Relaxed structures from a DFT study of these cases:
- an O vacancy near the interface of amorphous Al2O3 on amorphous InGaZn4O7
- an O vacancy with added 2 H near the interface of amorphous Al2O3 on amorphous InGaZn4O7

They can include metastable forms and reference structures, such as a clean host or a free molecule. Learned potentials proposed many of the starting structures, and made any amorphous part.

A periodic cell (Al52Ga11H2In11O154Zn44, charge +1, net moment 1 μB), relaxed in r2SCAN:
274
Lattice="11 0 0 0 11 0 0 0 25.5228" pbc="T T T"
Al 3.618 1.372 0.05
Zn 3.56 4.404 0.069
Zn 0.547 1.343 0.209
O 5.511 3.903 0.176
O 8.557 7.762 0.181
Al 10.674 4.587 0.374
Zn 2.231 6.987 0.413
Zn 5.085 8.65 0.409
Ga 6.638 0.509 0.529
Zn 10.505 7.911 0.472
O 7 9.74 0.599
In 7.551 5.819 0.689
O 3.204 8.861 0.804
Zn 8.612 2.315 1.429
O 6.002 7.21 1.438
O 2.985 5.607 1.455
O 3.943 1.894 1.708
O 10.414 1.561 1.825
O 6.866 1.373 2.132
O 7.746 3.982 2.07
O 0.881 7.605 2.1
In 7.74 8.448 2.138
O 10.846 4.47 2.161
In 5.697 3.198 2.281
Zn 4.463 6.516 2.392
Zn 1.351 5.69 2.601
O 8.673 6.587 2.56
Zn 2.378 8.894 2.641
Zn 10.697 10.89 2.755
O 9.548 9.345 2.958
O 1.672 10.685 3.015
Ga 3.057 0.962 3.051
Zn 0.326 2.766 3.179
O 4.879 4.876 3.33
Zn 10.501 7.677 3.533
In 8.941 4.81 3.639
O 3.807 7.91 3.628
O 6.964 9.591 3.669
Zn 6.322 0.611 3.846
O 2.147 2.409 3.843
O 4.404 10.972 3.811
O 5.451 2.491 4.409
Zn 5.258 8.98 4.439
O 1.953 5.463 4.462
Ga 8.672 10.022 4.607
O 10.189 3.351 4.723
In 3.436 3.844 4.666
O 10.31 0.168 4.769
Zn 5.755 5.777 4.823
O 0.965 8.408 4.844
O 9.953 6.339 5.027
Zn 2.626 7.285 5.077
Zn 1.106 10.365 5.058
O 7.687 0.45 5.348
O 7.57 5.019 5.282
O 6.38 7.406 5.561
Zn 4.332 0.578 5.683
In 0.369 4.836 5.756
O 8.94 8.68 5.848
Zn 9.43 1.598 5.851
Ga 8.162 6.884 5.889
O 4.667 4.681 6.089
O 2.465 0.239 6.155
In 6.457 3.268 6.16
O 5.058 9.785 6.215
In 10.805 8.027 6.587
O 1.852 3.578 6.67
Zn 1.481 1.674 6.84
O 3.313 7.718 6.822
Zn 6.669 10.787 6.892
O 5.433 1.469 7.08
O 8.2 2.457 7.128
Zn 5.362 8.138 7.207
O 0.596 6.207 7.418
Zn 2.881 9.61 7.368
O 10.734 1.466 7.562
O 0.876 9.427 7.614
O 8.71 6.868 7.73
Zn 4.677 5.121 7.957
O 6.239 4.024 8.24
Zn 2.359 6.821 8.201
Zn 9.715 2.864 8.443
O 6.777 9.632 8.438
Ga 1.966 3.802 8.524
O 5.591 6.767 8.539
Zn 4.211 1.189 8.559
Zn 0.114 10.859 8.619
Zn 6.94 2.261 8.688
Zn 7.288 5.654 8.723
Zn 10.267 5.757 8.856
O 3.852 10.311 8.939
O 2.606 2.149 9.014
O 3.111 5.112 9.11
In 8.333 8.464 9.134
O 8.808 4.503 9.191
O 0.388 4.004 9.424
O 9.534 10.105 9.655
O 5.687 1.383 9.941
O 2.427 7.701 9.868
Zn 5.684 10.22 10.04
O 8.585 2.043 10.055
O 10.405 7.067 10.294
O 1.131 10.986 10.317
Zn 5.542 7.3 10.39
O 7.536 7.042 10.454
Ga 8.524 0.33 10.698
In 2.837 9.621 10.68
Ga 8.394 3.765 10.839
In 2.133 1.709 11.028
Ga 1.076 7.249 10.973
Zn 3.519 5.126 11.061
O 4.767 8.86 11.245
Zn 10.746 9.881 11.32
O 7.166 10.351 11.332
Ga 5.449 2.432 11.4
O 6.665 3.839 11.427
Zn 0.354 4.383 11.351
O 3.786 3.249 11.697
Zn 8.97 6.883 11.801
O 3.438 0.318 11.871
O 9.532 4.819 11.852
O 1.718 5.746 11.978
O 4.895 6.16 11.951
O 1.176 8.766 12.015
O 9.663 0.279 12.17
O 0.669 2.656 12.238
O 9.387 8.576 12.726
Zn 6.377 5.29 12.757
Ga 10.156 1.772 13.019
Zn 4.831 7.927 12.968
Zn 7.793 9.659 13.02
O 5.633 1.563 13.133
O 8.536 2.669 13.261
Al 4.087 0.573 13.46
O 7.942 6.151 13.633
Zn 8.947 4.537 13.724
Al 2.112 6.158 13.728
Zn 0.047 8.589 13.674
Zn 4.207 3.408 13.812
O 3.099 7.594 13.856
O 6.424 8.393 14.109
Ga 6.997 2.281 14.229
Zn 1.52 2.727 14.206
O 3.179 1.782 14.273
O 6.123 4.039 14.336
O 2.644 4.573 14.349
H 0.022 5.136 14.342
O 0.493 6.734 14.333
O 4.239 10.037 14.39
O 0.047 1.429 14.54
O 10.698 4.22 14.545
O 7.22 10.757 14.614
O 1.25 9.734 14.77
Al 2.854 8.963 14.941
Al 7.624 7.317 14.96
Al 5.825 9.811 15.27
Al 0.336 0.057 15.554
O 9.17 7.802 15.822
O 7.727 1.917 15.903
O 4.267 5.727 16.037
O 9.688 10.455 15.968
Al 8.105 0.221 16.058
Al 5.88 4.819 16.051
Al 0.038 6.864 16.073
O 4.613 3.268 16.209
Al 3.093 4.329 16.208
O 6.755 6.447 16.201
O 1.541 3.28 16.3
Al 10.881 3.988 16.33
H 1.511 5.989 16.375
O 5.345 0.193 16.594
O 3.127 8.373 16.571
O 6.434 8.95 16.71
O 10.1 5.545 16.769
O 7.393 4.235 16.98
Al 9.721 9.024 17.006
O 0.915 0.554 17.054
O 0.345 8.313 17.081
Al 4.87 1.811 17.173
O 9.86 2.985 17.259
Al 3.548 6.497 17.506
Al 1.625 1.994 17.576
Al 7.958 2.621 17.579
Al 8.547 5.39 17.644
Al 6.415 7.488 17.801
O 7.739 10.996 17.79
Al 1.93 8.684 17.865
O 3.297 1.559 17.974
O 3.027 4.76 17.955
Al 6.081 10.274 18.026
O 6.188 2.397 18.259
O 5.06 6.52 18.456
O 7.772 6.649 18.597
O 2.445 7.234 18.668
O 9.472 9.438 18.705
O 1.081 2.968 18.937
O 2.243 10.071 18.861
O 8.813 1.91 19.081
O 5.893 8.825 19.068
Al 10.195 3.093 19.155
O 9.112 4.567 19.173
Al 8.94 0.152 19.281
Al 3.35 0.373 19.303
O 5.112 0.186 19.365
Al 2.506 4.215 19.545
Al 5.743 3.127 19.781
O 3.94 3.125 20.127
O 6.454 4.72 20.112
O 1.116 5.321 20.089
Al 5.192 5.952 20.129
Al 10.002 8.511 20.096
Al 8.157 5.651 20.227
O 0.731 8.435 20.151
O 10.675 0.276 20.28
Al 2.009 6.99 20.372
O 9.341 6.998 20.502
Al 1.183 10.168 20.453
O 3.557 5.598 20.649
Al 5.012 8.667 20.602
O 7.751 10.819 20.585
O 2.443 0.448 20.824
Al 6.114 0.375 20.938
O 10.531 3.047 20.972
O 3.288 8.357 21.011
O 5.903 2.102 21.199
O 5.851 7.191 21.21
Al 0.554 4.395 21.456
Al 10.741 1.444 21.703
O 9.522 9.203 21.667
O 5.276 10.004 21.685
Al 4.24 2.652 21.885
O 2.179 3.782 22.05
O 8.353 5.581 22.075
O 1.818 6.656 22.168
Al 9.026 7.323 22.23
Al 8.404 10.491 22.258
O 0.941 10.09 22.385
O 9.224 1.144 22.539
Al 3.274 5.356 22.542
Al 2.342 0.336 22.623
O 3.955 1.161 22.798
O 4.704 4.113 22.827
Al 2.962 8.088 22.788
O 6.825 0.338 22.994
O 1.062 1.637 22.96
O 10.77 4.836 22.989
O 7.621 7.979 23.019
Al 5.968 7.245 23.116
O 4.203 6.846 23.175
O 10.433 7.516 23.31
O 7.542 3.397 23.409
Al 8.943 4.598 23.378
Al 10.616 9.33 23.418
Al 5.055 10.569 23.42
O 3.247 9.857 23.513
Al 7.886 1.679 23.566
Al 0.81 6.372 23.697
Al 1.638 3.284 23.797
O 8.963 9.969 23.923
Al 6.031 4.239 24.017
O 2.265 5.104 24.106
O 5.741 8.884 24.118
O 6.531 5.902 24.224
O 1.93 7.877 24.261
Al 7.699 8.906 24.585
O 3.029 2.759 24.757
Al 2.116 9.585 25.046
O 5.043 0.425 25.102
O 0.393 3.176 25.124
O 0.293 9.557 25.125
O 9.064 4.736 25.154
O 8.003 1.485 25.287
O 2.174 0.344 25.501
O 0.33 6.155 25.456

A periodic cell (Al52Ga11H2In11O154Zn44, charge +4), relaxed in r2SCAN:
274
Lattice="11 0 0 0 11 0 0 0 25.5228" pbc="T T T"
O 2.199 0.36 0.03
Al 3.636 1.395 0.068
Zn 3.608 4.43 0.056
Zn 0.564 1.351 0.203
O 5.563 3.947 0.162
O 8.572 7.763 0.179
Al 10.703 4.601 0.383
Zn 2.274 6.996 0.388
Zn 10.528 7.925 0.431
Zn 5.112 8.673 0.398
Ga 6.663 0.521 0.517
In 7.559 5.824 0.648
O 7.009 9.749 0.605
O 3.233 8.866 0.797
Zn 8.635 2.341 1.407
O 3.01 5.617 1.449
O 6.037 7.211 1.429
O 3.942 1.94 1.73
O 10.43 1.584 1.835
O 6.886 1.392 2.124
O 7.775 4.008 2.067
O 0.897 7.623 2.083
In 7.756 8.453 2.128
O 10.863 4.489 2.177
In 5.728 3.211 2.252
Zn 4.489 6.531 2.363
Zn 1.37 5.722 2.573
O 8.745 6.628 2.598
Zn 2.393 8.895 2.615
Zn 10.694 10.903 2.738
Ga 3.062 0.962 3.04
O 9.551 9.368 2.965
O 1.677 10.688 3.004
Zn 0.342 2.784 3.17
O 4.915 4.887 3.306
Zn 10.481 7.662 3.475
In 8.961 4.824 3.634
O 3.817 7.903 3.616
O 6.969 9.573 3.677
Zn 6.335 0.593 3.808
O 4.416 10.966 3.787
O 2.142 2.38 3.916
O 5.435 2.49 4.4
O 1.969 5.453 4.44
Zn 5.255 8.979 4.418
In 3.474 3.857 4.592
Ga 8.683 10.007 4.605
O 10.216 3.37 4.736
O 10.329 0.168 4.777
Zn 5.77 5.782 4.808
O 0.976 8.38 4.812
Zn 1.126 10.328 4.996
O 9.964 6.343 5.065
Zn 2.649 7.272 5.057
O 7.686 0.437 5.333
O 7.581 5.012 5.277
Zn 4.341 0.586 5.643
O 6.391 7.399 5.57
In 0.387 4.871 5.737
Zn 9.403 1.592 5.82
Ga 8.167 6.877 5.9
O 8.943 8.676 5.871
O 2.459 0.243 6.115
In 6.446 3.266 6.137
O 4.66 4.679 6.061
O 5.002 9.759 6.21
Zn 1.408 1.732 6.515
In 10.82 8.015 6.543
O 1.816 3.602 6.666
O 3.309 7.667 6.823
Zn 6.654 10.736 6.845
O 5.444 1.438 7.06
O 8.19 2.449 7.113
Zn 5.367 8.099 7.193
Zn 2.93 9.597 7.278
O 0.556 6.198 7.448
O 10.768 1.498 7.487
O 0.928 9.358 7.609
O 8.674 6.833 7.752
Zn 4.634 5.095 7.929
O 6.194 3.982 8.226
Zn 2.319 6.844 8.212
Zn 9.707 2.836 8.413
O 6.786 9.571 8.384
Zn 4.19 1.169 8.503
Ga 1.933 3.767 8.509
O 5.567 6.724 8.537
Zn 0.157 10.87 8.453
Zn 6.91 2.211 8.639
Zn 7.253 5.602 8.691
Zn 10.213 5.747 8.862
O 3.872 10.284 8.892
O 2.694 2.205 9.07
O 3.058 5.118 9.084
O 8.78 4.459 9.175
In 8.323 8.422 9.156
O 0.362 3.968 9.425
O 9.583 10.074 9.565
O 5.688 1.306 9.914
O 2.329 7.687 9.917
O 8.607 1.974 10.035
Zn 5.693 10.177 9.957
O 1.196 10.99 10.17
O 10.276 7.044 10.361
Zn 5.524 7.254 10.377
O 7.496 7.018 10.481
Ga 8.552 0.255 10.632
In 2.852 9.604 10.598
Ga 8.368 3.693 10.802
In 2.138 1.698 10.999
Zn 3.482 5.104 11.001
Ga 0.965 7.22 10.989
Zn 10.878 9.956 11.125
O 4.749 8.841 11.199
O 7.227 10.201 11.22
Zn 0.3 4.298 11.347
Ga 5.428 2.367 11.353
O 6.635 3.769 11.374
O 3.777 3.226 11.688
O 3.288 0.239 11.935
O 9.491 4.711 11.858
Zn 8.856 6.782 11.867
O 1.628 5.714 11.979
O 4.829 6.122 11.95
O 0.98 8.714 12.07
O 9.664 0.086 12.16
O 0.643 2.559 12.232
Zn 6.295 5.177 12.707
Zn 4.818 7.934 12.911
Ga 10.129 1.628 12.983
Zn 7.713 9.664 12.98
O 5.572 1.455 13.053
O 8.493 2.484 13.198
O 9.03 8.238 13.318
Al 4.019 0.537 13.475
O 7.844 5.963 13.595
Zn 4.208 3.394 13.713
Zn 8.848 4.346 13.702
Al 2.062 6.123 13.682
Zn 10.872 8.61 13.673
O 3.134 7.506 13.909
O 6.351 8.433 14.068
Ga 6.977 2.026 14.19
Zn 1.497 2.613 14.182
O 3.22 1.814 14.324
O 6.109 3.894 14.305
O 2.655 4.587 14.363
H 10.951 5.075 14.367
O 4.155 10.017 14.44
O 0.009 1.355 14.527
O 10.626 4.157 14.532
O 0.578 6.672 14.536
O 7.16 10.849 14.567
Al 7.678 7.338 14.755
O 1.163 9.663 14.771
Al 2.775 8.918 14.946
H 4.127 6.429 15.172
Al 5.79 9.826 15.254
Al 0.265 10.993 15.568
O 7.741 1.911 15.905
O 4.206 5.833 15.937
Al 6.069 4.749 15.985
O 6.671 6.473 16.009
Al 10.738 6.984 16.039
O 9.094 7.713 15.955
O 9.609 10.385 15.955
Al 8.045 0.202 16.088
O 1.554 3.227 16.24
Al 3.11 4.25 16.153
O 4.691 3.399 16.326
Al 10.883 3.882 16.29
O 5.38 0.226 16.578
O 3.007 8.252 16.567
O 6.497 8.992 16.669
O 10.345 5.497 16.837
O 7.564 4.278 16.912
O 0.871 0.528 17.042
O 0.269 8.29 17.114
Al 9.626 9.032 17.095
Al 4.923 1.844 17.203
O 9.873 2.951 17.275
Al 3.546 6.599 17.532
Al 1.627 1.948 17.557
Al 8.007 2.619 17.577
Al 8.725 5.371 17.68
Al 6.456 7.454 17.686
O 7.74 0.015 17.824
O 2.865 4.915 17.777
O 3.315 1.565 17.925
Al 1.833 8.681 17.94
Al 6.087 10.275 18.035
O 6.25 2.462 18.246
O 5.111 6.433 18.346
O 7.846 6.661 18.47
O 2.463 7.266 18.711
O 9.454 9.483 18.758
O 2.261 10.104 18.829
O 1.118 2.998 18.872
O 5.809 8.786 18.989
O 8.822 1.944 19.114
Al 10.239 3.084 19.183
O 9.196 4.589 19.21
O 5.141 0.218 19.342
Al 8.946 0.192 19.328
Al 3.377 0.392 19.287
Al 2.505 4.274 19.437
Al 5.779 3.18 19.773
O 3.96 3.221 20.015
O 6.51 4.772 20.089
O 1.15 5.323 20.09
Al 5.231 5.991 20.091
O 0.745 8.471 20.086
Al 10.013 8.556 20.129
Al 8.192 5.659 20.241
O 10.693 0.303 20.274
Al 2.048 7.002 20.404
Al 1.204 10.204 20.448
O 9.289 7.065 20.487
O 3.585 5.66 20.597
Al 5.009 8.703 20.589
O 7.748 10.832 20.604
O 2.46 0.494 20.797
Al 6.12 0.426 20.963
O 10.614 3.034 20.971
O 3.282 8.402 21.014
O 5.865 2.151 21.176
O 5.87 7.232 21.174
Al 0.638 4.373 21.463
Al 10.772 1.438 21.729
O 9.566 9.241 21.696
O 5.275 10.039 21.67
Al 4.168 2.723 21.843
O 2.279 3.758 22.05
O 8.426 5.583 22.077
O 1.844 6.662 22.169
Al 9.044 7.33 22.242
Al 8.406 10.503 22.275
O 0.966 10.121 22.36
O 9.242 1.154 22.541
Al 3.324 5.392 22.538
Al 2.372 0.367 22.609
O 3.967 1.206 22.769
O 4.741 4.162 22.786
Al 2.982 8.13 22.794
O 6.827 0.38 22.98
O 1.089 1.655 22.983
O 10.842 4.81 22.993
O 7.64 8.008 23.002
Al 5.987 7.281 23.098
O 4.228 6.89 23.155
O 10.461 7.524 23.304
O 7.579 3.418 23.394
Al 9.003 4.588 23.375
Al 10.631 9.355 23.405
Al 5.064 10.611 23.415
O 3.26 9.899 23.519
Al 7.906 1.701 23.562
Al 0.841 6.381 23.696
Al 1.675 3.303 23.819
O 8.969 9.987 23.938
Al 6.064 4.263 23.979
O 2.308 5.124 24.097
O 5.763 8.918 24.106
O 6.553 5.93 24.194
O 1.948 7.904 24.254
Al 7.711 8.918 24.585
O 3.075 2.781 24.761
O 5.06 0.455 25.106
O 0.312 9.587 25.11
Al 2.137 9.613 25.053
O 0.437 3.192 25.152
O 9.098 4.742 25.153
O 8.025 1.502 25.282
O 0.363 6.164 25.454

A periodic cell (Al52Ga11H2In11O154Zn44, charge +4), relaxed in r2SCAN:
274
Lattice="11 0 0 0 11 0 0 0 25.5228" pbc="T T T"
Al 3.632 1.366 0.031
Zn 3.546 4.37 0.056
Zn 0.567 1.339 0.227
O 5.508 3.898 0.176
O 8.572 7.743 0.182
Al 10.7 4.566 0.366
Zn 2.242 7.014 0.437
Zn 5.103 8.649 0.422
Ga 6.645 0.494 0.528
Zn 10.52 7.893 0.455
O 6.999 9.722 0.602
In 7.573 5.809 0.697
O 3.22 8.867 0.799
Zn 8.619 2.313 1.418
O 2.995 5.589 1.423
O 6.028 7.19 1.438
O 3.927 1.907 1.689
O 10.423 1.56 1.829
O 6.87 1.369 2.127
O 7.756 3.978 2.076
O 0.901 7.594 2.082
In 7.754 8.438 2.139
O 10.862 4.455 2.156
In 5.704 3.187 2.27
Zn 4.475 6.498 2.363
Zn 1.365 5.677 2.578
O 8.721 6.591 2.574
Zn 2.387 8.896 2.639
Zn 10.696 10.885 2.757
Ga 3.064 0.955 3.034
O 9.554 9.341 2.964
O 1.674 10.686 3.003
Zn 0.342 2.759 3.175
O 4.893 4.867 3.315
Zn 10.499 7.655 3.496
In 8.956 4.801 3.638
O 3.82 7.892 3.602
O 6.971 9.566 3.677
Zn 6.337 0.582 3.828
O 2.159 2.398 3.85
O 4.413 10.958 3.782
O 5.437 2.475 4.402
O 1.968 5.447 4.438
Zn 5.259 8.961 4.428
In 3.456 3.836 4.631
Ga 8.682 9.997 4.613
O 10.211 3.355 4.723
O 10.321 0.154 4.778
Zn 5.763 5.767 4.809
O 0.984 8.388 4.801
O 9.97 6.325 5.038
Zn 2.649 7.268 5.05
Zn 1.119 10.344 5.047
O 7.691 0.428 5.342
O 7.578 5.004 5.271
Zn 4.351 0.579 5.644
O 6.389 7.388 5.562
In 0.389 4.838 5.729
Zn 9.426 1.576 5.847
Ga 8.165 6.861 5.897
O 8.95 8.654 5.86
O 2.481 0.246 6.13
In 6.456 3.253 6.146
O 4.666 4.667 6.069
O 5.027 9.761 6.208
In 10.829 7.995 6.538
O 1.833 3.579 6.654
Zn 1.473 1.677 6.769
O 3.324 7.681 6.801
Zn 6.663 10.748 6.868
O 5.452 1.442 7.055
O 8.207 2.454 7.113
Zn 5.385 8.11 7.202
Zn 2.935 9.597 7.308
O 0.587 6.182 7.412
O 10.744 1.473 7.54
O 0.911 9.397 7.552
O 8.694 6.82 7.737
Zn 4.671 5.108 7.933
O 6.221 3.993 8.224
Zn 2.351 6.825 8.18
Zn 9.707 2.84 8.448
O 6.795 9.574 8.4
Zn 4.215 1.173 8.512
Ga 1.956 3.8 8.5
O 5.59 6.736 8.542
Zn 0.115 10.828 8.518
Zn 6.948 2.241 8.669
Zn 7.28 5.604 8.73
Zn 10.233 5.73 8.842
O 3.882 10.293 8.911
O 2.637 2.163 8.981
O 3.098 5.114 9.083
In 8.356 8.427 9.135
O 8.794 4.456 9.221
O 0.383 3.998 9.406
O 9.565 10.082 9.618
O 5.69 1.335 9.909
O 2.414 7.689 9.861
Zn 5.706 10.186 9.988
O 8.582 1.999 10.051
O 10.361 7.106 10.241
O 1.178 10.97 10.2
Zn 5.552 7.277 10.383
O 7.527 7.028 10.465
In 2.859 9.617 10.633
Ga 8.539 0.283 10.674
Ga 8.39 3.704 10.882
Ga 1.028 7.26 10.924
In 2.122 1.697 10.957
Zn 3.511 5.149 11.009
O 4.756 8.841 11.223
Zn 10.844 9.964 11.232
Ga 5.433 2.394 11.346
Zn 0.322 4.357 11.335
O 7.196 10.263 11.278
O 6.634 3.807 11.391
O 3.773 3.246 11.643
O 9.514 4.855 11.817
Zn 8.964 6.863 11.786
O 3.336 0.305 11.919
O 1.654 5.759 11.953
O 4.887 6.12 11.967
O 1.155 8.761 12
O 9.674 0.206 12.162
O 0.653 2.605 12.152
Zn 6.399 5.224 12.73
Zn 4.793 7.905 12.916
O 9.31 8.412 12.926
Ga 10.152 1.742 12.994
Zn 7.798 9.616 12.984
O 5.6 1.513 13.071
O 8.53 2.654 13.114
Al 4.026 0.598 13.482
Zn 4.174 3.439 13.646
Zn 0.046 8.65 13.632
Zn 9.165 4.582 13.732
O 7.888 6.019 13.72
Al 1.977 6.116 13.691
O 3.137 7.476 13.973
Ga 7.036 2.183 14.108
Zn 1.456 2.744 14.137
O 6.352 8.383 14.075
O 3.208 1.874 14.335
O 6.082 3.91 14.33
O 2.657 4.588 14.34
O 4.183 10.042 14.409
O 0.086 1.321 14.466
O 10.774 4.018 14.462
O 0.57 6.831 14.495
O 7.193 10.766 14.556
O 1.243 9.716 14.786
Al 7.455 7.25 14.93
Al 2.821 8.951 14.952
H 3.791 6.506 15.221
Al 5.802 9.82 15.223
Al 0.313 0.024 15.56
O 7.789 1.92 15.831
Al 10.634 6.992 15.929
O 8.967 7.731 15.912
O 9.652 10.399 15.922
Al 8.087 0.211 16.004
Al 6.121 4.62 16.02
O 3.837 5.946 16.029
O 6.44 6.38 16.103
Al 10.851 3.881 16.163
Al 3.068 4.288 16.152
O 1.561 3.304 16.346
O 4.668 3.497 16.434
O 5.38 0.23 16.565
O 3.044 8.403 16.626
O 6.402 8.918 16.66
O 10.318 5.51 16.777
O 7.625 4.251 16.907
O 0.198 8.284 17.041
O 0.861 0.577 17.059
Al 9.576 9.05 17.054
Al 4.907 1.84 17.189
O 9.931 2.982 17.296
Al 8.065 2.585 17.523
Al 1.623 1.99 17.608
Al 3.518 6.761 17.568
Al 8.769 5.342 17.701
O 7.762 10.958 17.745
Al 6.4 7.434 17.755
O 3.32 1.564 17.945
Al 1.746 8.738 17.875
O 2.772 4.883 17.97
Al 6.09 10.257 17.996
H 1.836 5.135 18.093
O 6.284 2.424 18.196
O 5.018 6.468 18.428
O 7.816 6.612 18.457
O 2.285 7.262 18.648
O 9.466 9.466 18.741
O 2.203 10.101 18.838
O 1.15 2.929 19.026
O 5.863 8.781 19.012
O 8.826 1.911 19.068
Al 10.244 3.061 19.186
O 9.207 4.58 19.236
O 5.146 0.189 19.337
Al 8.961 0.166 19.301
Al 3.37 0.359 19.282
Al 5.867 3.1 19.752
Al 2.521 4.1 19.895
O 4.061 3.091 20.124
O 6.503 4.724 20.063
O 1.079 5.35 20.057
Al 5.205 5.917 20.126
O 0.709 8.473 20.135
Al 9.982 8.542 20.127
Al 8.165 5.644 20.241
O 10.683 0.309 20.279
Al 1.949 7.023 20.38
O 9.268 7.045 20.483
Al 1.178 10.206 20.462
O 3.567 5.562 20.62
Al 5.028 8.634 20.585
O 7.781 10.787 20.583
O 2.484 0.44 20.808
Al 6.151 0.332 20.94
O 10.504 3.053 20.994
O 3.296 8.323 20.968
O 6.044 2.081 21.167
O 5.877 7.16 21.176
Al 0.455 4.461 21.441
Al 10.753 1.453 21.723
O 9.554 9.215 21.698
O 5.303 9.962 21.664
Al 4.431 2.596 21.882
O 2.14 3.831 21.861
O 8.383 5.569 22.07
O 1.82 6.659 22.149
Al 9.033 7.316 22.244
Al 8.42 10.483 22.28
O 0.954 10.118 22.378
Al 3.289 5.348 22.517
Al 2.388 0.339 22.608
O 9.242 1.134 22.556
O 4.038 1.126 22.747
O 4.731 4.098 22.795
Al 2.983 8.08 22.773
O 1.12 1.664 22.913
O 6.839 0.319 22.981
O 10.759 4.841 23.007
O 7.628 7.979 23.011
O 4.222 6.826 23.131
Al 5.985 7.233 23.117
O 10.454 7.51 23.3
O 7.538 3.387 23.412
Al 8.932 4.59 23.4
Al 10.63 9.332 23.42
Al 5.083 10.535 23.416
O 3.266 9.846 23.485
Al 7.895 1.669 23.57
Al 0.83 6.366 23.699
Al 1.652 3.265 23.755
O 8.973 9.959 23.943
Al 6.036 4.235 24.029
O 2.267 5.047 24.026
O 5.745 8.861 24.117
O 6.557 5.89 24.214
O 1.966 7.854 24.251
Al 7.712 8.891 24.593
O 3.073 2.737 24.68
Al 2.136 9.579 25.031
O 5.054 0.409 25.093
O 0.431 3.161 25.109
O 0.318 9.533 25.116
O 9.078 4.712 25.171
O 8.007 1.472 25.288
O 0.364 6.132 25.449
O 2.184 0.345 25.46
